Relaxed structures: amorphous Ga15Te85

A learned potential made each cell by melting and quenching, and set its density. DFT then relaxed only the atoms.

A cell of the glass (12 Ga and 68 Te atoms), relaxed in r2SCAN-D3:
80
Lattice="14.1673 0 0 0 14.1673 0 0 0 14.1673" pbc="T T T"
Te 11.383 3.717 0.15
Ga 4.033 8.863 0.153
Te 11.517 7.746 0.522
Te 7.943 13.49 0.581
Te 1.643 7.88 0.725
Te 9.519 11.227 0.844
Te 9.642 5.826 1.451
Te 0.193 4.1 1.663
Ga 4.11 12.225 1.874
Te 0.9 0.75 1.951
Te 3.562 1.719 1.966
Te 6.908 3.487 1.982
Te 1.381 12.169 2.083
Te 5.642 6.017 2.295
Te 4.955 9.827 2.397
Te 11.515 1.288 2.741
Te 8.774 0.782 2.781
Te 7.893 7.572 3.092
Te 2.51 4.48 3.224
Te 12.29 11.172 3.464
Te 9.583 10.564 3.613
Te 4.853 14.003 3.669
Te 13.235 7.082 3.981
Te 1.858 7.311 3.976
Te 9.694 6.021 4.73
Te 12.157 13.616 4.689
Te 6.628 2.878 5.247
Te 6.57 11.8 5.322
Te 0.923 1.868 5.533
Te 1.982 11.47 5.605
Te 4.631 4.669 5.863
Te 12.904 5.344 6.047
Te 8.077 13.813 6.465
Ga 1.862 13.874 6.613
Te 4.803 8.336 6.712
Te 10.409 2.076 6.811
Ga 2.952 2.885 6.865
Te 2.368 7.095 6.988
Ga 8.266 3.592 7.182
Te 9.701 9.999 7.161
Te 4.346 11.104 7.234
Te 12.145 11.223 7.282
Te 8.815 6.149 7.361
Te 14.082 9.093 7.355
Te 4.29 0.545 7.456
Te 12.401 7.121 8.229
Ga 8.687 12.174 8.394
Te 0.139 0.081 8.578
Te 11.64 3.189 9.012
Te 1.737 3.873 8.968
Te 7.316 2.528 9.473
Te 6.499 11.564 9.726
Te 6.033 5.198 9.811
Ga 12.073 11.506 9.95
Te 4.029 0.336 10.213
Ga 1.735 1.535 10.183
Te 0.487 11.921 10.211
Te 10.217 13.278 10.166
Te 2.67 7.529 10.437
Ga 9.52 3.56 10.535
Ga 3.523 4.988 10.576
Te 5.396 8.068 10.571
Te 11.562 9.128 10.853
Te 8.407 9.9 11.136
Te 9.307 6.009 11.309
Te 12.58 0.899 11.829
Te 13.869 5.969 11.755
Te 13.891 8.825 12.484
Te 3.575 10.712 12.465
Te 0.862 2.053 12.551
Te 9.678 2.065 12.795
Ga 11.406 5.947 12.8
Te 3.403 4.146 13.047
Te 5.667 7.024 13.243
Te 0.624 11.941 13.271
Te 6.96 2.785 13.365
Te 4.611 13.015 13.575
Te 7.557 9.291 13.672
Ga 1.279 5.442 13.85
Te 12.276 13.094 13.764

A cell of the glass (12 Ga and 68 Te atoms), relaxed in r2SCAN-D3:
80
Lattice="14.1673 0 0 0 14.1673 0 0 0 14.1673" pbc="T T T"
Ga 12.434 1.892 0.25
Te 12.354 4.503 0.627
Te 5.797 3.078 0.672
Te 2.08 6.402 0.747
Te 10.402 7.944 0.728
Ga 4.831 11.148 0.855
Te 2.692 13.074 0.951
Te 6.474 5.671 1.404
Te 6.937 12.545 1.513
Te 9.852 4.762 1.838
Te 1.636 8.886 2.021
Te 10.856 12.017 2.055
Te 13.56 0.776 2.299
Te 12.647 8.032 2.423
Te 4.422 9.123 2.407
Te 8.315 8.355 2.493
Te 1.027 4.611 2.654
Ga 8.617 10.907 2.746
Te 5.646 1.551 2.963
Te 9.305 2.183 2.978
Te 2.94 0.802 3.06
Ga 12.22 10.392 3.542
Ga 11.733 1.427 3.967
Te 3.398 4.212 4.103
Te 0.436 11.396 4.081
Te 5.686 12.462 4.537
Te 7.039 5.274 4.99
Te 12.39 3.714 5.153
Te 3.521 6.677 5.341
Te 0.77 6.882 5.345
Te 7.979 11.03 5.302
Ga 8.438 3.051 5.396
Te 10.858 13.648 5.423
Te 10.822 7.129 5.685
Te 3.922 10.706 5.705
Te 11.014 9.895 5.871
Te 0.725 2.208 6.141
Te 7.089 1.149 6.547
Te 3.235 0.771 6.788
Te 8.269 6.978 6.775
Te 14.113 12.035 6.765
Ga 2.539 12.392 7.121
Te 10.473 3.452 7.173
Ga 11.035 0.801 7.613
Te 0.694 8.542 7.557
Te 13.657 0.927 8.296
Te 2.524 4.79 8.787
Te 5.198 8.257 8.839
Ga 2.72 7.457 8.89
Te 7.387 2.333 9.035
Te 13.902 4.957 9.106
Te 9.101 9.735 9.055
Te 6.168 12.324 9.133
Te 6.012 5.596 9.289
Te 3.345 11.437 9.449
Te 3.059 1.104 9.613
Te 11.125 11.598 9.679
Te 9.735 14.044 9.678
Ga 5.603 0.631 9.974
Te 10.536 6.191 10.222
Te 0.451 10.539 10.222
Te 13.623 13.19 10.942
Te 10.876 3.651 11.134
Te 4.177 4.897 11.321
Ga 0.066 6.167 11.371
Te 2.113 7.819 11.52
Te 8.458 8.975 11.655
Ga 6.273 12.03 11.801
Te 12.191 7.701 11.887
Te 0.033 1.694 12.398
Te 5.9 0.378 12.599
Te 4.506 10.365 12.615
Te 8.671 3.073 12.789
Te 6.694 5.794 12.796
Te 8.568 11.438 12.886
Te 2.947 0.716 12.981
Te 1.033 4.283 13.035
Te 0.411 10.008 12.951
Te 10.199 0.807 13.518
Te 12.809 12.276 13.476

A cell of the glass (12 Ga and 68 Te atoms), relaxed in r2SCAN-D3:
80
Lattice="14.1673 0 0 0 14.1673 0 0 0 14.1673" pbc="T T T"
Te 12.961 4.118 0.197
Te 6.631 6.205 0.244
Ga 4.597 12.583 0.46
Ga 6.787 1.653 0.871
Te 1.961 1.98 0.896
Te 11.738 0.251 1.272
Ga 11.025 2.762 1.396
Te 4.572 2.977 1.542
Te 10.434 6.991 1.93
Te 12.933 11.18 1.958
Ga 1.146 12.365 2.081
Te 2.021 8.437 2.201
Te 14.154 5.197 2.494
Te 7.575 0.196 2.822
Te 5.03 13.318 2.946
Te 4.246 6.912 2.959
Te 9.23 11.017 3.135
Te 1.388 0.582 3.238
Te 7.061 9.289 3.321
Ga 11.808 5.536 3.547
Te 2.735 10.814 3.471
Ga 8.533 7.158 3.627
Te 6.956 5.041 3.791
Te 10.507 3.309 3.896
Te 11.255 13.704 3.883
Te 13.054 8.992 4.084
Te 2.262 3.728 4.667
Ga 10.79 10.018 4.963
Te 12.856 1.529 5.336
Te 3.264 6.187 5.443
Te 4.278 1.836 5.617
Te 0.111 11.494 5.632
Te 12.23 6.75 5.907
Te 6.348 11.021 6.007
Te 9.648 7.821 6.059
Te 7.367 4.676 6.566
Te 4.568 9.046 6.613
Te 0.877 14.074 6.65
Te 11.699 11.695 6.845
Te 7.931 0.146 7.138
Te 0.747 3.586 7.055
Te 10.947 1.306 7.451
Te 5.356 13.252 7.487
Te 5.087 3.41 7.62
Te 10.616 4.029 7.84
Te 5.708 7.223 8.423
Te 2.319 11.462 8.387
Te 12.795 9.604 8.975
Te 2.076 7.756 9.25
Te 12.948 4.151 9.348
Te 8.345 1.149 9.646
Te 9.502 11.085 9.629
Te 13.668 14.007 9.675
Te 9.777 6.91 9.812
Ga 0.163 11.501 9.968
Te 6.82 10.678 10.1
Te 7.564 5.194 10.257
Te 1.918 4.452 10.685
Te 4.379 8.116 10.734
Te 3.768 11.865 10.683
Te 14.018 7.815 10.867
Ga 9.539 13.361 10.918
Te 3.041 1.965 10.979
Te 5.491 3.145 11.527
Te 11.491 3.147 11.555
Te 11.91 14.134 11.89
Te 10.869 6.024 12.243
Te 1.595 10.729 12.231
Te 11.033 10.124 12.424
Ga 7.145 10.543 12.694
Ga 8.386 5.113 12.843
Te 6.062 14.159 13.035
Te 2.288 5.533 13.21
Te 8.487 12.785 13.366
Te 8.843 8.799 13.543
Ga 4.716 4.62 13.555
Te 8.938 2.672 13.779
Te 1.95 13.198 13.796
Te 13.341 9.418 13.973
Te 4.962 10.11 14.014

A cell of the glass (12 Ga and 68 Te atoms), relaxed in r2SCAN-D3:
80
Lattice="14.1673 0 0 0 14.1673 0 0 0 14.1673" pbc="T T T"
Ga 3.454 0.942 0.005
Te 0.936 3.774 0.016
Te 1.651 9.665 0.163
Te 9.343 12.986 0.444
Te 9.365 8.611 0.693
Te 12.047 4.844 0.94
Te 9.157 1.638 0.951
Te 9.258 4.887 0.99
Te 5.684 10.575 1.001
Te 12.758 11.049 1.399
Te 0.779 7.33 2.011
Ga 11.363 13.185 1.997
Ga 0.846 14.158 1.984
Te 6.586 1.613 2.084
Te 6.26 4.507 2.137
Te 6.909 8.406 2.068
Te 12.749 1.243 2.175
Te 3.171 0.962 2.585
Te 3.597 4.705 2.76
Te 11.006 8.5 2.905
Te 6.424 12.529 2.909
Te 0.627 11.702 3.194
Te 3.335 8.648 3.955
Te 8.457 11.051 4.128
Te 9.583 6.6 4.36
Te 13.771 6.974 4.483
Te 10.632 12.892 4.58
Te 0.774 4.025 5.063
Te 4.262 12.516 5.092
Te 11.5 2.739 5.282
Te 8.787 3.104 5.323
Ga 4.33 4.738 5.262
Te 13.31 12.338 5.45
Te 5.009 9.959 5.728
Te 4.575 2.091 5.792
Ga 1.769 7.737 5.802
Te 6.321 6.252 5.872
Te 7.998 0.518 5.955
Te 1.831 1.69 6.319
Te 9.18 8.422 6.401
Te 2.411 5.399 6.967
Te 2.343 12.898 7.383
Te 12.001 1.429 7.654
Te 12.336 5.976 7.8
Te 1.114 9.276 7.777
Te 7.315 11.682 7.867
Ga 9.684 0.207 8.022
Te 5.071 7.173 8.168
Te 6.075 1.768 8.294
Ga 9.881 6.858 8.322
Te 10.051 11.787 8.253
Te 8.619 4.636 8.982
Ga 13.942 7.582 9.212
Te 3.535 11.26 9.272
Ga 6.285 5.529 9.833
Te 0.053 13.387 9.963
Te 12.267 4.27 10.14
Te 8.378 0.935 10.22
Te 1.105 1.74 10.153
Te 4.799 3.379 10.199
Ga 7.104 12.799 10.21
Te 10.022 8.245 10.57
Te 0.852 5.695 10.742
Te 12.667 9.303 10.811
Te 4.604 13.541 10.82
Te 11.563 13.902 10.925
Te 3.08 7.414 11.293
Te 5.706 9.479 11.444
Te 1.542 10.271 11.625
Ga 10.938 6.017 11.685
Te 7.897 11.074 12.013
Te 6.792 6.862 12.096
Te 8.841 4.553 12.299
Te 11.815 1.985 12.5
Ga 0.278 1.8 12.656
Te 3.508 3.426 13.259
Te 12.419 7.087 13.517
Te 5.583 13.808 13.469
Te 1.245 13.66 13.56
Te 3.199 7.288 14.058

A cell of the glass (12 Ga and 68 Te atoms), relaxed in r2SCAN-D3:
80
Lattice="14.1673 0 0 0 14.1673 0 0 0 14.1673" pbc="T T T"
Te 13.385 5.81 0.1
Te 13.941 10.805 0.209
Te 7.816 11.084 0.281
Te 7.581 3.783 0.657
Te 6.943 7.849 1.004
Te 8.98 1.285 1.113
Te 0.604 14.097 1.326
Te 10.21 12.349 1.496
Te 4.069 11.077 1.62
Te 10.77 8.221 1.724
Te 11.354 2.594 1.886
Te 2.875 3.894 1.874
Te 3.134 1.018 2.026
Te 2.607 7.158 2.052
Ga 4.817 8.545 2.329
Te 13.235 9.349 2.557
Te 13.413 5.106 2.883
Te 1.626 11.142 3.134
Ga 8.468 8.011 3.171
Te 6.963 0.162 3.389
Ga 11.371 6.546 3.73
Te 13.069 0.447 4.029
Te 9 5.578 4.107
Te 5.654 3.793 4.224
Te 10.304 11.703 4.2
Te 7.763 10.054 4.635
Te 5.148 8.809 4.869
Te 5.021 13.17 5.009
Ga 8.861 13.789 5.073
Te 2.466 3.451 5.245
Te 4.044 5.959 5.175
Te 10.724 1.51 5.417
Te 11.984 8.243 5.703
Te 0.951 0.047 5.919
Te 1.505 11.487 5.957
Te 14.007 4.103 6.081
Te 6.869 2.854 6.52
Te 1.681 7.802 6.749
Ga 5.466 0.673 6.94
Te 7.721 7.045 7.228
Te 12.152 12.118 7.442
Te 7.699 13.309 7.495
Te 10.744 4.453 7.56
Ga 11.361 0.451 7.766
Te 10.621 7.188 7.87
Ga 0.864 5.626 8.023
Te 4.984 10.41 8.15
Te 3.409 0.302 8.497
Te 3.37 4.641 8.543
Te 13.375 1.899 8.777
Ga 3.065 8.694 8.793
Te 10.212 10.876 8.88
Te 9.251 0.76 9.215
Te 7.049 8.923 9.172
Te 7.21 4.736 9.268
Te 1.193 10.364 9.659
Ga 12.066 4.058 9.833
Ga 3.592 2.389 10.022
Te 13.719 5.976 10.271
Te 3.682 6.72 10.428
Te 6.186 2.329 10.717
Te 13.979 14.054 10.692
Te 6.127 12.089 10.817
Te 7.259 6.354 11.516
Te 10.703 10.964 11.683
Te 10.583 3.086 11.77
Te 2.145 11.863 11.79
Te 9.842 7.191 11.906
Te 1.944 2.274 12.06
Te 5.833 9.834 12.407
Te 11.863 13.496 12.368
Te 12.86 9.167 12.521
Te 7.651 13.449 12.775
Ga 5.795 2.697 13.316
Te 3.573 4.206 13.293
Ga 3.333 10.131 13.37
Te 2.361 7.708 13.479
Te 10.694 5.107 13.732
Te 5.159 0.294 14.145
Te 13.23 1.799 14.123

A cell of the glass (12 Ga and 68 Te atoms), relaxed in r2SCAN-D3:
80
Lattice="14.1673 0 0 0 14.1673 0 0 0 14.1673" pbc="T T T"
Te 14.031 2.937 0.071
Te 3.141 4.821 0.155
Te 4.495 11.746 0.176
Te 7.139 5.93 1.065
Te 11.485 3.012 1.159
Ga 1.517 9.062 1.187
Te 13.821 7.308 1.526
Te 14.102 0.52 1.561
Ga 5.097 4.41 1.785
Te 7.289 9.202 1.784
Te 6.764 12.021 1.831
Te 5.829 1.814 1.908
Te 0.602 11.376 2.106
Te 10.435 12.241 2.227
Ga 3.009 12.48 2.271
Te 3.624 8.442 2.529
Te 2.56 0.948 2.553
Te 8.666 4.946 3.25
Te 12.177 3.993 3.807
Te 7.693 2.161 3.947
Te 10.652 10.17 4.004
Te 4.317 5.056 4.137
Te 4.683 12.012 4.227
Te 0.747 4.147 4.29
Ga 2.64 9.041 4.85
Ga 6.634 4.467 4.948
Te 13.46 10.622 5.24
Te 13.863 0.164 5.259
Te 0.218 7.913 5.27
Te 10.609 6.975 5.443
Te 11.541 1.584 5.644
Te 6.791 8.689 5.589
Te 8.646 12.436 5.705
Te 2.261 11.478 5.773
Ga 0.945 2.282 6.251
Te 7.013 0.371 6.495
Te 3.469 1.736 6.742
Te 4.32 7.982 6.712
Te 9.929 4.625 6.851
Te 7.195 4.772 7.428
Te 3.733 4.399 7.489
Ga 10.476 8.314 7.625
Te 12.097 10.485 7.927
Ga 7.803 11.535 8.027
Te 5.236 12.258 8.027
Te 1.083 7.241 8.184
Te 7.894 8.874 8.161
Te 10.973 0.15 8.26
Te 8.811 1.785 8.368
Te 13.967 3.047 8.495
Te 4 9.881 9.007
Ga 2.055 3.887 9.413
Ga 13.376 8.561 9.414
Te 11.232 7.088 9.816
Te 1.199 12.706 9.755
Te 9.039 12.626 10.128
Te 5.216 6.256 10.535
Te 10.328 10.034 10.537
Te 10.458 3.428 10.847
Te 3.75 12.274 10.845
Te 3.458 2.124 10.879
Te 1.849 6.082 10.896
Te 5.936 3.612 11.021
Te 0.398 0.718 11.255
Te 13.516 5.162 11.806
Te 7.727 8.803 11.763
Te 13.727 9.558 11.943
Te 6.922 11.903 11.994
Te 6.548 0.564 12.247
Te 10.799 1.105 12.449
Te 8.957 4.962 12.538
Te 2.237 9.404 12.802
Te 5.421 7.497 13.044
Ga 13.026 7.292 13.266
Te 0.482 13.049 13.525
Te 3.053 2.121 13.795
Te 10.817 11.123 13.904
Te 8.539 1.198 14.006
Ga 9.093 9.155 14.025
Te 10.53 6.82 14.137
